Relaxed structures from a DFT study of these cases:
- the reaction Hf(dmae)* + Cl* + Hdmae(g) → Hf(dmae)2* + HCl(g) (dmae = 2-dimethylaminoethoxide) at a top Hf atom (originally bonded to 4 O and 3 Cl) on chlorinated monoclinic HfO2(-111), with 9.2 Cl per nm²
- the reaction Hf(dmae)2* + 2 Cl* → Hf vacancy + HfCl2(dmae)2(g) (dmae = 2-dimethylaminoethoxide) at a top Hf atom (originally bonded to 4 O and 3 Cl) on chlorinated monoclinic HfO2(-111), with 9.2 Cl per nm²
- the reaction Hf* + 4 Cl* → Hf vacancy + HfCl4(g) at a top Hf atom (originally bonded to 4 O and 3 Cl) on chlorinated monoclinic HfO2(-111), with 9.2 Cl per nm²
- the reaction Hf* + 4 Cl* + 2 Hdmae(g) → Hf vacancy + HfCl2(dmae)2(g) + 2 HCl(g) (dmae = 2-dimethylaminoethoxide) at a top Hf atom (originally bonded to 4 O and 3 Cl) on chlorinated monoclinic HfO2(-111), with 9.2 Cl per nm²
- a top Hf atom (originally bonded to 4 O and 3 Cl) carrying 1 dmae (the surface has 1 Cl fewer; dmae = 2-dimethylaminoethoxide) on chlorinated monoclinic HfO2(-111), with 9.2 Cl per nm²
- a top Hf atom (originally bonded to 4 O and 3 Cl) carrying 2 dmae (the surface has 2 Cl fewer; dmae = 2-dimethylaminoethoxide) on chlorinated monoclinic HfO2(-111), with 9.2 Cl per nm²

They can include metastable forms and reference structures, such as a clean host or a free molecule. Learned potentials proposed many of the starting structures, and made any amorphous part.

A slab (C8Cl22H20Hf36N2O62), relaxed in r2SCAN+rVV10 with the first 42 atoms held:
150
Lattice="11.8704 0 0 -4.9449 11.0328 0 0 0 30" pbc="T T F"
Cl 4.511 2.11 6
Cl -1.092 5.788 6.001
Cl 5.171 9.465 6
Cl -0.351 2.509 6.469
Cl 5.913 6.187 6.468
Cl 0.31 9.863 6.469
Cl 7.944 3.608 6.684
Cl 2.34 7.286 6.684
Cl -3.265 10.963 6.684
Cl 7.888 0.628 6.99
Cl 2.283 4.305 6.99
Cl -3.322 7.982 6.99
O 10.39 0.469 8.192
Hf 9.594 2.335 8.177
O 4.785 4.146 8.191
Hf 3.989 6.012 8.177
O -0.821 7.824 8.192
Hf -1.616 9.69 8.177
Hf 3.752 2.41 8.281
Hf -1.853 6.087 8.281
Hf 4.413 9.765 8.281
O 4.139 0.48 8.472
O -1.466 4.158 8.473
O 4.799 7.835 8.473
Hf 6.124 0.074 8.667
Hf 0.519 3.752 8.666
Hf 6.784 7.429 8.666
O 1.78 2.051 8.759
O 8.045 5.729 8.76
O 2.44 9.406 8.759
Hf 0.452 0.42 8.874
Hf 6.717 4.098 8.874
Hf 1.112 7.775 8.874
O 5.896 2.092 9.122
O 0.29 5.77 9.121
O 6.556 9.447 9.121
O -0.585 2.196 9.509
O 5.681 5.873 9.509
O 0.076 9.551 9.509
O 8.383 2.891 9.671
O 2.777 6.569 9.671
O -2.828 10.246 9.671
O 3.758 2.914 10.386
O -1.842 6.596 10.395
O 4.423 10.287 10.39
O 6.625 0.195 10.747
O 1.017 3.866 10.747
O 7.291 7.547 10.744
O 0.226 0.287 10.986
O 6.498 3.965 10.987
O 0.885 7.645 10.986
Hf 5.44 2.031 11.27
Hf -0.155 5.707 11.288
Hf 6.098 9.381 11.284
O -1.415 4.088 11.449
O 4.851 7.767 11.423
O 4.193 0.406 11.454
Hf -0.277 2.312 11.62
Hf 5.989 5.999 11.629
Hf 0.386 9.668 11.625
Hf 8.525 3.489 11.679
Hf 2.924 7.155 11.665
Hf -2.682 10.829 11.664
O 9.669 1.694 11.842
O 4.068 5.365 11.804
O -1.538 9.038 11.842
Hf 8.428 0.061 11.979
Hf 2.815 3.753 11.975
Hf -2.788 7.403 11.983
O 1.752 1.813 12.294
O 8.008 5.503 12.315
O 2.416 9.182 12.285
O 7.237 1.91 12.528
O 1.642 5.594 12.507
O -3.974 9.262 12.513
O 4.503 2.844 12.87
O -1.109 6.499 12.899
O 5.145 10.177 12.894
O -0.126 2.913 13.636
O 6.13 6.624 13.623
O 0.541 10.251 13.647
O 3.271 7.279 13.728
O -2.363 10.926 13.748
O 8.841 3.606 13.769
O 2.371 3.674 14.125
O -3.224 7.369 14.154
O 3.042 11.025 14.16
Hf 1.546 1.68 14.404
Hf 2.242 9.011 14.402
O 0.201 0.058 14.502
O 6.482 3.731 14.539
Hf 7.758 5.4 14.463
O 0.882 7.415 14.519
Hf 7.738 2.025 14.571
Hf 2.183 5.709 14.601
Hf -3.478 9.384 14.558
O 4.183 5.264 14.694
O 9.719 1.626 14.809
O -1.493 8.97 14.85
Hf 4.504 3.345 14.926
Hf -1.093 7.039 14.978
Hf 5.15 10.715 14.987
O 3.47 1.605 15.083
Hf -1.365 3.461 15.116
Hf -0.683 10.786 15.137
O -2.185 5.33 15.195
Hf 4.924 7.074 15.203
O 4.116 8.968 15.223
O 6.554 6.012 16.136
Cl 0.395 5.138 16.239
Cl 5.964 1.493 16.283
O 3.051 6.756 16.278
Cl 6.659 8.844 16.27
Cl 0.3 2.173 16.592
Cl 1.064 9.545 16.603
Cl 8.585 3.243 16.82
Cl -2.608 10.63 16.825
Cl 3.565 3.669 17.175
Cl 9.479 0.084 17.315
Cl -1.604 7.383 17.359
H 8.114 5.741 17.465
C 7.07 6.045 17.5
C 2.693 6.878 17.668
H 1.663 7.234 17.728
H 7.05 7.07 17.87
H 3.587 8.831 17.902
H 2.751 5.892 18.131
H 6.342 4.115 18.171
H 4.677 7.466 18.18
H 5.195 5.434 18.317
C 6.251 5.183 18.435
C 3.652 7.829 18.352
H 8.705 5.347 19.502
H 1.363 8.157 19.673
N 6.624 5.446 19.813
N 3.446 7.857 19.792
H 2.306 9.661 19.797
H 7.975 3.808 20.02
C 7.936 4.905 20.137
C 2.244 8.61 20.129
H 5.492 7.831 20.246
H 4.797 9.474 20.15
H 4.648 5.388 20.504
C 4.607 8.433 20.461
H 5.501 3.826 20.636
C 5.612 4.921 20.718
H 8.179 5.148 21.172
H 2.105 8.597 21.21
H 4.439 8.423 21.539
H 5.89 5.16 21.746

A slab (C8Cl22H20Hf36N2O62), relaxed in r2SCAN+rVV10 with the first 42 atoms held:
150
Lattice="11.8704 0 0 -4.9449 11.0328 0 0 0 30" pbc="T T F"
Cl 4.511 2.11 6
Cl -1.092 5.788 6.001
Cl 5.171 9.465 6
Cl -0.351 2.509 6.469
Cl 5.913 6.187 6.468
Cl 0.31 9.863 6.469
Cl 7.944 3.608 6.684
Cl 2.34 7.286 6.684
Cl -3.265 10.963 6.684
Cl 7.888 0.628 6.99
Cl 2.283 4.305 6.99
Cl -3.322 7.982 6.99
O 10.39 0.469 8.192
Hf 9.594 2.335 8.177
O 4.785 4.146 8.191
Hf 3.989 6.012 8.177
O -0.821 7.824 8.192
Hf -1.616 9.69 8.177
Hf 3.752 2.41 8.281
Hf -1.853 6.087 8.281
Hf 4.413 9.765 8.281
O 4.139 0.48 8.472
O -1.466 4.158 8.473
O 4.799 7.835 8.473
Hf 6.124 0.074 8.667
Hf 0.519 3.752 8.666
Hf 6.784 7.429 8.666
O 1.78 2.051 8.759
O 8.045 5.729 8.76
O 2.44 9.406 8.759
Hf 0.452 0.42 8.874
Hf 6.717 4.098 8.874
Hf 1.112 7.775 8.874
O 5.896 2.092 9.122
O 0.29 5.77 9.121
O 6.556 9.447 9.121
O -0.585 2.196 9.509
O 5.681 5.873 9.509
O 0.076 9.551 9.509
O 8.383 2.891 9.671
O 2.777 6.569 9.671
O -2.828 10.246 9.671
O 3.758 2.916 10.388
O -1.842 6.597 10.393
O 4.423 10.288 10.391
O 6.624 0.195 10.748
O 1.019 3.866 10.748
O 7.291 7.549 10.743
O 0.227 0.286 10.987
O 6.496 3.964 10.987
O 0.887 7.645 10.985
Hf 5.44 2.03 11.271
Hf -0.155 5.708 11.288
Hf 6.097 9.381 11.287
O 4.849 7.768 11.416
O 4.192 0.406 11.455
O -1.413 4.087 11.451
Hf -0.277 2.313 11.62
Hf 5.991 6 11.626
Hf 0.386 9.668 11.624
Hf 8.525 3.49 11.677
Hf 2.924 7.154 11.664
Hf -2.683 10.826 11.666
O 9.67 1.695 11.844
O 4.069 5.364 11.811
O -1.538 9.04 11.838
Hf 8.43 0.061 11.981
Hf 2.815 3.752 11.978
Hf -2.788 7.404 11.982
O 1.752 1.814 12.298
O 8.011 5.502 12.305
O 2.417 9.18 12.287
O 7.236 1.911 12.528
O 1.644 5.594 12.511
O -3.975 9.261 12.518
O 4.501 2.84 12.874
O -1.105 6.505 12.893
O 5.146 10.179 12.897
O -0.127 2.907 13.639
O 6.135 6.643 13.607
O 0.541 10.254 13.645
O 3.28 7.278 13.728
O 8.839 3.604 13.768
O -2.371 10.925 13.752
O 2.374 3.675 14.135
O -3.222 7.363 14.152
O 3.04 11.028 14.161
Hf 1.542 1.676 14.406
Hf 2.243 9.014 14.402
O 0.199 0.05 14.518
Hf 7.771 5.396 14.46
O 0.887 7.415 14.512
Hf 7.735 2.026 14.569
O 6.477 3.727 14.55
Hf 2.185 5.714 14.606
Hf -3.485 9.375 14.568
O 4.184 5.262 14.724
O 9.714 1.628 14.824
O -1.496 8.969 14.837
Hf 4.498 3.337 14.929
Hf -1.088 7.039 14.975
Hf 5.151 10.718 15.001
O 3.462 1.603 15.095
Hf -1.361 3.459 15.12
Hf -0.688 10.782 15.132
O -2.166 5.326 15.175
Hf 4.921 7.084 15.179
O 4.117 8.979 15.218
O 6.582 6.017 16.073
Cl 0.402 5.134 16.24
Cl 5.968 1.482 16.281
O 3.049 6.783 16.284
Cl 6.661 8.811 16.3
Cl 0.306 2.173 16.596
Cl 1.051 9.541 16.592
Cl 8.577 3.274 16.82
Cl -2.608 10.617 16.828
Cl 3.613 3.648 17.216
Cl 9.493 0.087 17.328
Cl -1.603 7.385 17.345
H 6.308 4.454 17.386
C 6.3 5.543 17.408
H 5.277 5.834 17.677
C 2.648 6.882 17.671
H 1.594 7.165 17.701
H 3.459 8.872 17.915
H 2.756 5.899 18.131
H 8.257 5.64 18.301
H 7.382 7.166 18.291
C 7.261 6.092 18.441
H 4.542 7.565 18.404
C 3.495 7.894 18.414
H 5.889 3.98 19.442
H 1.072 8.437 19.379
H 2.098 9.857 19.689
N 6.733 5.881 19.78
N 3.079 7.966 19.808
H 7.57 3.933 20.037
C 1.905 8.808 19.977
C 6.605 4.467 20.105
H 4.49 9.457 20.404
H 7.65 7.613 20.513
H 5.017 7.755 20.55
C 4.168 8.432 20.655
H 8.598 6.135 20.788
C 7.577 6.552 20.756
H 1.598 8.789 21.023
H 6.227 4.367 21.122
H 7.134 6.453 21.747
H 3.841 8.424 21.696

A slab (C8Cl22H20Hf36N2O62), relaxed in r2SCAN+rVV10 with the first 42 atoms held:
150
Lattice="11.8704 0 0 -4.9449 11.0328 0 0 0 30" pbc="T T F"
Cl 4.511 2.11 6
Cl -1.092 5.788 6.001
Cl 5.171 9.465 6
Cl -0.351 2.509 6.469
Cl 5.913 6.187 6.468
Cl 0.31 9.863 6.469
Cl 7.944 3.608 6.684
Cl 2.34 7.286 6.684
Cl -3.265 10.963 6.684
Cl 7.888 0.628 6.99
Cl 2.283 4.305 6.99
Cl -3.322 7.982 6.99
O 10.39 0.469 8.192
Hf 9.594 2.335 8.177
O 4.785 4.146 8.191
Hf 3.989 6.012 8.177
O -0.821 7.824 8.192
Hf -1.616 9.69 8.177
Hf 3.752 2.41 8.281
Hf -1.853 6.087 8.281
Hf 4.413 9.765 8.281
O 4.139 0.48 8.472
O -1.466 4.158 8.473
O 4.799 7.835 8.473
Hf 6.124 0.074 8.667
Hf 0.519 3.752 8.666
Hf 6.784 7.429 8.666
O 1.78 2.051 8.759
O 8.045 5.729 8.76
O 2.44 9.406 8.759
Hf 0.452 0.42 8.874
Hf 6.717 4.098 8.874
Hf 1.112 7.775 8.874
O 5.896 2.092 9.122
O 0.29 5.77 9.121
O 6.556 9.447 9.121
O -0.585 2.196 9.509
O 5.681 5.873 9.509
O 0.076 9.551 9.509
O 8.383 2.891 9.671
O 2.777 6.569 9.671
O -2.828 10.246 9.671
O 3.758 2.916 10.387
O -1.843 6.597 10.394
O 4.423 10.287 10.391
O 6.624 0.195 10.747
O 1.019 3.866 10.748
O 7.292 7.549 10.744
O 0.227 0.286 10.987
O 6.496 3.965 10.987
O 0.887 7.646 10.985
Hf 5.44 2.03 11.271
Hf -0.156 5.709 11.286
Hf 6.099 9.381 11.286
O -1.414 4.087 11.449
O 4.85 7.767 11.417
O 4.191 0.406 11.452
Hf -0.278 2.312 11.618
Hf 5.991 6 11.629
Hf 0.385 9.668 11.625
Hf 8.524 3.492 11.677
Hf 2.926 7.157 11.663
Hf -2.683 10.826 11.667
O 9.669 1.695 11.844
O 4.07 5.364 11.814
O -1.539 9.039 11.839
Hf 8.429 0.061 11.979
Hf 2.815 3.751 11.975
Hf -2.788 7.402 11.984
O 1.751 1.814 12.296
O 8.009 5.503 12.31
O 2.416 9.181 12.288
O 7.235 1.911 12.524
O 1.644 5.596 12.508
O -3.975 9.261 12.519
O 4.498 2.834 12.875
O -1.105 6.502 12.891
O 5.146 10.179 12.895
O -0.127 2.906 13.636
O 6.133 6.641 13.616
O 0.54 10.258 13.645
O 3.283 7.281 13.727
O 8.838 3.606 13.767
O -2.37 10.929 13.753
O 2.376 3.676 14.131
O -3.222 7.364 14.155
O 3.041 11.028 14.158
Hf 1.542 1.677 14.406
Hf 2.242 9.016 14.406
O 0.199 0.049 14.516
O 6.471 3.729 14.539
Hf 7.764 5.396 14.472
O 0.887 7.419 14.513
Hf 7.732 2.027 14.565
Hf 2.184 5.717 14.594
Hf -3.483 9.375 14.571
O 4.179 5.265 14.731
O 9.711 1.627 14.823
O -1.494 8.972 14.833
Hf 4.494 3.339 14.929
Hf -1.089 7.041 14.974
Hf 5.152 10.718 14.992
O 3.456 1.607 15.11
Hf -1.364 3.459 15.112
Hf -0.688 10.785 15.136
O -2.17 5.329 15.183
Hf 4.922 7.081 15.191
O 4.12 8.979 15.22
O 6.578 6.01 16.093
Cl 0.403 5.115 16.217
Cl 5.964 1.497 16.281
O 3.036 6.797 16.28
Cl 6.666 8.803 16.304
Cl 0.299 2.166 16.595
Cl 1.053 9.561 16.593
Cl 8.559 3.28 16.8
Cl -2.61 10.608 16.829
Cl 3.617 3.677 17.221
Cl 9.501 0.083 17.324
Cl -1.538 7.396 17.344
H 6.249 4.499 17.471
C 6.314 5.587 17.457
C 2.548 6.9 17.635
H 1.489 7.165 17.61
H 5.317 5.958 17.732
H 3.383 8.865 17.817
H 8.351 5.804 18.082
H 2.654 5.913 18.088
C 3.282 7.966 18.425
C 7.363 6.083 18.451
H 7.338 7.176 18.497
H 4.314 7.628 18.662
H 6.793 3.476 19.453
H 8.506 3.949 19.549
N 2.535 8.319 19.618
H 3.165 10.312 19.593
N 7.203 5.562 19.794
C 7.512 4.153 19.947
H 5.068 5.409 19.988
H 1.854 6.38 20.071
H 5.792 6.996 20.347
C 3.12 9.469 20.282
C 5.948 5.918 20.421
C 2.371 7.213 20.547
H 4.144 9.272 20.65
H 3.331 6.846 20.948
H 7.514 3.908 21.011
H 2.5 9.745 21.135
H 1.758 7.545 21.385
H 5.985 5.657 21.481

A slab (C8Cl22H20Hf36N2O62), relaxed in r2SCAN+rVV10 with the first 42 atoms held:
150
Lattice="11.8704 0 0 -4.9449 11.0328 0 0 0 30" pbc="T T F"
Cl 4.511 2.11 6
Cl -1.092 5.788 6.001
Cl 5.171 9.465 6
Cl -0.351 2.509 6.469
Cl 5.913 6.187 6.468
Cl 0.31 9.863 6.469
Cl 7.944 3.608 6.684
Cl 2.34 7.286 6.684
Cl -3.265 10.963 6.684
Cl 7.888 0.628 6.99
Cl 2.283 4.305 6.99
Cl -3.322 7.982 6.99
O 10.39 0.469 8.192
Hf 9.594 2.335 8.177
O 4.785 4.146 8.191
Hf 3.989 6.012 8.177
O -0.821 7.824 8.192
Hf -1.616 9.69 8.177
Hf 3.752 2.41 8.281
Hf -1.853 6.087 8.281
Hf 4.413 9.765 8.281
O 4.139 0.48 8.472
O -1.466 4.158 8.473
O 4.799 7.835 8.473
Hf 6.124 0.074 8.667
Hf 0.519 3.752 8.666
Hf 6.784 7.429 8.666
O 1.78 2.051 8.759
O 8.045 5.729 8.76
O 2.44 9.406 8.759
Hf 0.452 0.42 8.874
Hf 6.717 4.098 8.874
Hf 1.112 7.775 8.874
O 5.896 2.092 9.122
O 0.29 5.77 9.121
O 6.556 9.447 9.121
O -0.585 2.196 9.509
O 5.681 5.873 9.509
O 0.076 9.551 9.509
O 8.383 2.891 9.671
O 2.777 6.569 9.671
O -2.828 10.246 9.671
O 3.76 2.915 10.385
O -1.836 6.594 10.382
O 4.418 10.285 10.391
O 1.023 3.864 10.749
O 7.287 7.54 10.738
O 6.618 0.198 10.755
O 0.229 0.287 10.989
O 6.498 3.965 10.985
O 0.88 7.65 10.984
Hf 5.443 2.038 11.274
Hf -0.148 5.707 11.291
Hf 6.084 9.378 11.266
O -1.41 4.085 11.446
O 4.851 7.765 11.426
O 4.19 0.409 11.476
Hf -0.272 2.313 11.619
Hf 5.986 6 11.635
Hf 0.381 9.673 11.647
Hf 8.534 3.472 11.665
Hf 2.915 7.167 11.659
Hf -2.677 10.833 11.675
O 9.677 1.682 11.839
O 4.068 5.375 11.801
O -1.552 9.043 11.861
Hf 8.422 0.057 11.988
Hf 2.829 3.759 11.975
Hf -2.771 7.393 11.958
O 1.763 1.814 12.288
O 8.024 5.487 12.289
O 2.402 9.195 12.275
O 7.245 1.913 12.522
O 1.649 5.607 12.495
O -3.996 9.251 12.484
O 4.512 2.854 12.869
O -1.1 6.518 12.884
O 5.154 10.157 12.907
O -0.133 2.891 13.64
O 6.149 6.619 13.637
O 3.259 7.311 13.722
O 0.466 10.162 13.695
O 8.875 3.588 13.759
O -2.417 10.898 13.797
O 2.385 3.691 14.123
O -3.21 7.34 14.112
O 3.026 11.029 14.14
Hf 1.547 1.698 14.388
Hf 7.816 5.365 14.396
Hf 2.178 9.026 14.41
O 6.501 3.753 14.515
O 0.841 7.414 14.532
Hf -3.632 9.334 14.488
O 0.205 0.078 14.585
Hf 7.75 2.021 14.57
Hf 2.184 5.723 14.587
O 4.191 5.296 14.695
O 9.721 1.597 14.86
Hf 4.515 3.372 14.945
Hf -1.128 7.078 15.008
Hf 5.148 10.665 15.005
O 3.445 1.63 15.092
Hf -1.353 3.435 15.146
O -1.71 9.006 15.131
O -2.146 5.326 15.16
Hf 4.89 7.16 15.173
Hf -0.758 10.785 15.247
O 4.031 8.988 15.278
O 6.506 8.834 15.677
Cl 5.99 1.491 16.235
Cl 0.417 5.051 16.182
O 3.009 6.748 16.273
Cl 0.396 2.13 16.618
Cl 6.645 5.995 16.594
Cl 1.132 9.559 16.604
Cl 8.597 3.26 16.833
H -3.658 8.35 16.831
C 7.338 9.019 16.902
H -4.213 10.07 16.896
Cl 3.856 3.764 17.258
Cl -1.415 7.227 17.423
Cl -1.811 10.939 17.431
Cl 4.657 11.027 17.353
C 2.452 6.797 17.607
H 1.464 7.254 17.561
H 2.351 5.77 17.958
H 5.73 8.188 18.028
H 3.579 8.555 18.09
C 6.665 8.695 18.246
H 4.325 7.001 18.54
C 3.385 7.566 18.519
H 6.394 9.629 18.754
N 7.492 7.842 19.08
H -2.768 9.184 19.098
H 6.076 6.34 19.46
H 2.118 9.629 19.544
H 0.897 8.335 19.59
C -3.382 8.621 19.798
N 2.942 7.741 19.884
C 6.685 7.062 20.007
C 1.848 8.687 20.024
H 1.761 5.985 20.254
H -2.725 7.947 20.349
H 3.521 5.806 20.425
H -3.843 9.33 20.51
C 2.685 6.492 20.579
H 6.019 7.681 20.631
H 7.352 6.502 20.663
H 1.68 8.879 21.085
H 2.594 6.689 21.649

A slab (C8Cl22H20Hf36N2O62), relaxed in r2SCAN+rVV10 with the first 42 atoms held:
150
Lattice="11.8704 0 0 -4.9449 11.0328 0 0 0 30" pbc="T T F"
Cl 4.511 2.11 6
Cl -1.092 5.788 6.001
Cl 5.171 9.465 6
Cl -0.351 2.509 6.469
Cl 5.913 6.187 6.468
Cl 0.31 9.863 6.469
Cl 7.944 3.608 6.684
Cl 2.34 7.286 6.684
Cl -3.265 10.963 6.684
Cl 7.888 0.628 6.99
Cl 2.283 4.305 6.99
Cl -3.322 7.982 6.99
O 10.39 0.469 8.192
Hf 9.594 2.335 8.177
O 4.785 4.146 8.191
Hf 3.989 6.012 8.177
O -0.821 7.824 8.192
Hf -1.616 9.69 8.177
Hf 3.752 2.41 8.281
Hf -1.853 6.087 8.281
Hf 4.413 9.765 8.281
O 4.139 0.48 8.472
O -1.466 4.158 8.473
O 4.799 7.835 8.473
Hf 6.124 0.074 8.667
Hf 0.519 3.752 8.666
Hf 6.784 7.429 8.666
O 1.78 2.051 8.759
O 8.045 5.729 8.76
O 2.44 9.406 8.759
Hf 0.452 0.42 8.874
Hf 6.717 4.098 8.874
Hf 1.112 7.775 8.874
O 5.896 2.092 9.122
O 0.29 5.77 9.121
O 6.556 9.447 9.121
O -0.585 2.196 9.509
O 5.681 5.873 9.509
O 0.076 9.551 9.509
O 8.383 2.891 9.671
O 2.777 6.569 9.671
O -2.828 10.246 9.671
O 3.757 2.926 10.388
O -1.868 6.6 10.377
O 4.442 10.282 10.407
O 6.629 0.198 10.747
O 1.012 3.84 10.741
O 7.274 7.545 10.749
O 0.252 0.302 11.008
O 6.497 3.964 10.967
O 0.877 7.65 10.995
Hf 5.443 2.021 11.26
Hf -0.177 5.702 11.275
Hf 6.102 9.378 11.303
O 4.19 0.41 11.466
O -1.414 4.078 11.484
Hf 5.959 5.973 11.546
O 4.858 7.759 11.461
Hf -0.255 2.315 11.635
Hf 0.397 9.662 11.63
Hf 8.532 3.45 11.673
Hf 2.898 7.169 11.721
Hf -2.677 10.835 11.69
O 9.682 1.681 11.837
O 4.06 5.375 11.797
O -1.555 9.055 11.824
Hf 8.415 0.066 11.983
Hf 2.832 3.769 12.003
Hf -2.778 7.442 11.97
O 7.943 5.506 12.325
O 2.443 9.205 12.273
O 1.778 1.854 12.384
O 1.58 5.571 12.449
O 7.259 1.937 12.511
O -3.986 9.27 12.555
O 4.532 2.847 12.836
O -1.167 6.505 12.87
O 5.163 10.158 12.939
O 0.492 10.144 13.608
O -0.168 2.732 13.682
O 8.915 3.6 13.781
O 3.049 7.253 13.758
O -2.403 10.934 13.789
Cl 5.696 6.555 14.074
O -3.238 7.325 14.12
O 3.072 11.02 14.127
O 2.74 3.986 14.195
Hf 7.861 5.332 14.383
Hf 2.208 9.012 14.428
Hf 1.427 1.6 14.472
Hf 7.634 2.009 14.641
O 6.525 3.834 14.572
Hf 1.839 5.792 14.592
O 0.758 7.582 14.647
Hf -3.455 9.329 14.655
O -4.769 11.027 14.754
Hf 4.589 3.174 14.918
O 0.001 5.11 14.947
Hf -1.15 6.95 15.016
O -1.519 8.958 14.977
Hf 5.06 10.681 14.979
O 5.741 1.432 15.061
O 9.7 1.585 15.093
Hf -0.661 10.912 15.092
Hf -1.359 3.564 15.161
O 3.275 1.689 15.264
O 9.464 5.317 15.522
O 3.9 9.063 15.643
Cl 6.916 8.322 16.371
Cl 0.561 2.72 16.624
Cl 1.052 9.924 16.594
Cl 2.694 6.367 16.787
Cl 8.275 3.056 16.913
Cl -2.591 10.63 16.901
O 5.08 10.631 17.128
Cl 4.673 3.747 17.213
Cl -0.982 7.119 17.429
Hf 4.442 8.668 17.651
H -0.147 0.47 17.909
H 10.278 1.498 17.884
C 10.643 0.486 18.061
H 7.179 0.413 18.679
Cl 5.326 6.684 18.654
O 2.883 8.937 18.661
H 7.512 9.664 18.704
H 1.28 7.708 18.975
H 0.242 9.868 19.179
H 5.68 1.153 19.264
C 10.262 0.038 19.443
C 1.857 8.467 19.514
H 9.196 0.197 19.611
C 6.667 0.768 19.573
C 7.026 9.357 19.625
N 5.569 9.62 19.574
H 7.187 8.29 19.761
H 7.234 1.601 19.995
C 0.92 9.566 19.988
H 10.823 0.597 20.203
H 2.335 7.992 20.377
H -4.405 9.909 20.463
N 1.616 10.725 20.554
H 0.293 9.107 20.759
H 5.057 8.089 20.927
C 4.976 9.171 20.853
H 3.933 9.48 20.894
H 4.863 0.52 21.554
H 5.52 9.635 21.684
C 5.896 0.184 21.751
H 6.452 1.031 22.155
H 0.922 10.433 22.509

A slab (C8Cl22H20Hf36N2O62), relaxed in r2SCAN+rVV10 with the first 42 atoms held:
150
Lattice="11.8704 0 0 -4.9449 11.0328 0 0 0 30" pbc="T T F"
Cl 4.511 2.11 6
Cl -1.092 5.788 6.001
Cl 5.171 9.465 6
Cl -0.351 2.509 6.469
Cl 5.913 6.187 6.468
Cl 0.31 9.863 6.469
Cl 7.944 3.608 6.684
Cl 2.34 7.286 6.684
Cl -3.265 10.963 6.684
Cl 7.888 0.628 6.99
Cl 2.283 4.305 6.99
Cl -3.322 7.982 6.99
O 10.39 0.469 8.192
Hf 9.594 2.335 8.177
O 4.785 4.146 8.191
Hf 3.989 6.012 8.177
O -0.821 7.824 8.192
Hf -1.616 9.69 8.177
Hf 3.752 2.41 8.281
Hf -1.853 6.087 8.281
Hf 4.413 9.765 8.281
O 4.139 0.48 8.472
O -1.466 4.158 8.473
O 4.799 7.835 8.473
Hf 6.124 0.074 8.667
Hf 0.519 3.752 8.666
Hf 6.784 7.429 8.666
O 1.78 2.051 8.759
O 8.045 5.729 8.76
O 2.44 9.406 8.759
Hf 0.452 0.42 8.874
Hf 6.717 4.098 8.874
Hf 1.112 7.775 8.874
O 5.896 2.092 9.122
O 0.29 5.77 9.121
O 6.556 9.447 9.121
O -0.585 2.196 9.509
O 5.681 5.873 9.509
O 0.076 9.551 9.509
O 8.383 2.891 9.671
O 2.777 6.569 9.671
O -2.828 10.246 9.671
O 3.767 2.926 10.388
O -1.879 6.591 10.421
O 4.457 10.278 10.376
O 6.616 0.208 10.736
O 1.003 3.849 10.733
O 7.293 7.543 10.759
O 0.24 0.272 10.997
O 6.501 3.988 10.966
O 0.876 7.644 10.996
Hf 5.432 2.03 11.277
Hf -0.19 5.706 11.283
Hf 6.127 9.363 11.273
O 4.855 7.765 11.407
O 4.201 0.407 11.49
O -1.417 4.083 11.498
Hf -0.263 2.294 11.602
Hf 5.974 5.979 11.566
Hf 0.401 9.655 11.639
Hf 8.518 3.487 11.693
Hf 2.915 7.194 11.703
Hf -2.673 10.804 11.694
O 9.671 1.696 11.844
O 4.064 5.377 11.842
O -1.546 9.035 11.824
Hf 8.392 0.088 11.912
Hf 2.817 3.764 11.974
Hf -2.77 7.416 12.054
O 2.458 9.214 12.234
O 1.785 1.819 12.295
O 7.938 5.511 12.402
O 7.226 1.983 12.471
O 1.588 5.56 12.45
O -3.956 9.248 12.585
O 4.533 2.881 12.889
O -1.118 6.521 12.932
O 5.166 10.168 12.876
O -0.151 2.759 13.611
O 0.502 10.071 13.632
O 3.015 7.265 13.734
O 8.848 3.562 13.823
O -2.32 10.965 13.798
O 8.006 0.058 13.982
Cl 5.775 6.721 14
O 2.533 3.748 14.104
O -3.219 7.315 14.269
Hf 1.524 1.676 14.394
Hf 7.838 5.342 14.539
Hf 1.868 5.739 14.516
Hf 2.24 9.035 14.451
O 0.247 0.104 14.574
Hf 7.602 1.973 14.596
O 6.48 3.842 14.736
Hf -3.434 9.372 14.699
Hf 5.104 10.648 14.82
O 5.691 1.432 14.959
Hf 4.527 3.199 14.971
O 0.063 5.071 15.008
O 0.887 7.497 14.994
O -1.469 8.93 14.974
Hf -1.292 3.492 15.079
Hf -1.1 6.912 15.125
Hf -0.641 10.889 15.118
O 9.668 1.564 15.192
O 3.283 1.688 15.417
O 3.841 9.3 15.53
O 9.537 5.187 15.551
Cl 3.579 5.428 16.244
Cl 6.548 8.959 16.269
Cl 0.417 2.522 16.65
Cl 1.084 10.026 16.685
Cl -2.559 10.533 16.929
Cl 7.027 5.846 17.019
Cl 7.98 2.437 17.141
O 4.939 3.137 17.218
H 3.018 2.352 17.496
Cl -1.161 7.11 17.524
H 3.148 8.073 17.743
H 1.509 7.45 18.041
C 3.859 2.707 18.086
H 4.752 0.786 18.269
Hf 6.402 3.958 18.507
C 2.429 7.793 18.516
H 3.519 3.559 18.687
H 6.907 0.616 18.949
C 4.405 1.582 18.927
H 4.839 7.615 19.125
H 2.181 8.703 19.096
N 2.979 6.746 19.352
H 3.646 1.159 19.594
O 5.34 5.078 19.575
N 5.577 2.071 19.71
C 6.541 0.963 19.912
H 1.079 6.062 19.859
C 4.236 7.177 19.926
Cl 8.237 3.994 20.049
H 6.045 0.132 20.426
C 2.01 6.341 20.353
H 7.376 1.323 20.509
C 5.028 6.045 20.543
H 4.094 7.961 20.699
H 4.298 3.235 20.923
H 2.365 5.476 20.916
C 5.117 2.529 21.042
H 5.959 6.434 20.97
H 1.786 7.152 21.073
H 4.466 5.564 21.352
H 4.772 1.668 21.625
H 5.939 3.019 21.561
